Relaxed surfaces of CuAlSeS (I212121)

Miller indices refer to the conventional cell with roughly a = 5.5 Å, b = 5.5 Å, c = 10.9 Å. A slab's termination, or an adsorbate's site, needn't be the most stable one. Unless it was free, the lattice is the bulk crystal's, which may come from another functional.

A (110) slab (10 Al, 10 Cu, 10 S and 10 Se atoms), relaxed in r2SCAN+rVV10 with the first 16 atoms held:
40
Lattice="6.5445 0 0 -2.079 6.2055 0 0 0 31.3996" pbc="T T F"
Cu 4.803 0.105 12.859
Se 0.57 0.792 12.862
Al 0.573 3.149 12.859
Se 2.807 3.901 12.855
S -0.494 3.861 14.715
S 3.882 0.848 14.825
Al 3.926 3.103 14.77
Cu -0.304 6.147 14.77
Al 4.896 0.062 16.681
Se 0.585 0.813 16.678
Cu 0.503 3.223 16.681
Se 2.814 3.911 16.685
S 3.829 0.774 18.538
Al 1.705 0.015 18.592
Cu 4.019 3.06 18.592
S -0.418 3.966 18.647
S -0.451 3.869 6.745
S 3.931 0.8 7.142
Al 4.363 2.936 7.637
Cu -0.074 5.872 7.566
Cu 0.207 3.315 8.836
Al 4.874 0.01 9.012
Se 0.553 0.856 9.013
Se 2.667 3.851 8.983
Al 1.694 0.018 10.922
S 3.838 0.761 10.909
Cu 3.972 3.055 10.861
S -0.456 3.947 10.972
Cu 4.807 0.126 20.521
Al 0.596 3.207 20.525
Se 2.861 3.912 20.527
Se 0.59 0.826 20.556
S -0.5 3.962 22.36
S 3.81 0.801 22.477
Al 3.942 3.066 22.5
Cu 1.49 0.092 22.738
Al 3.363 6.115 23.75
Cu 0.843 2.905 23.76
Se 2.917 3.907 24.454
Se 0.661 0.861 24.844
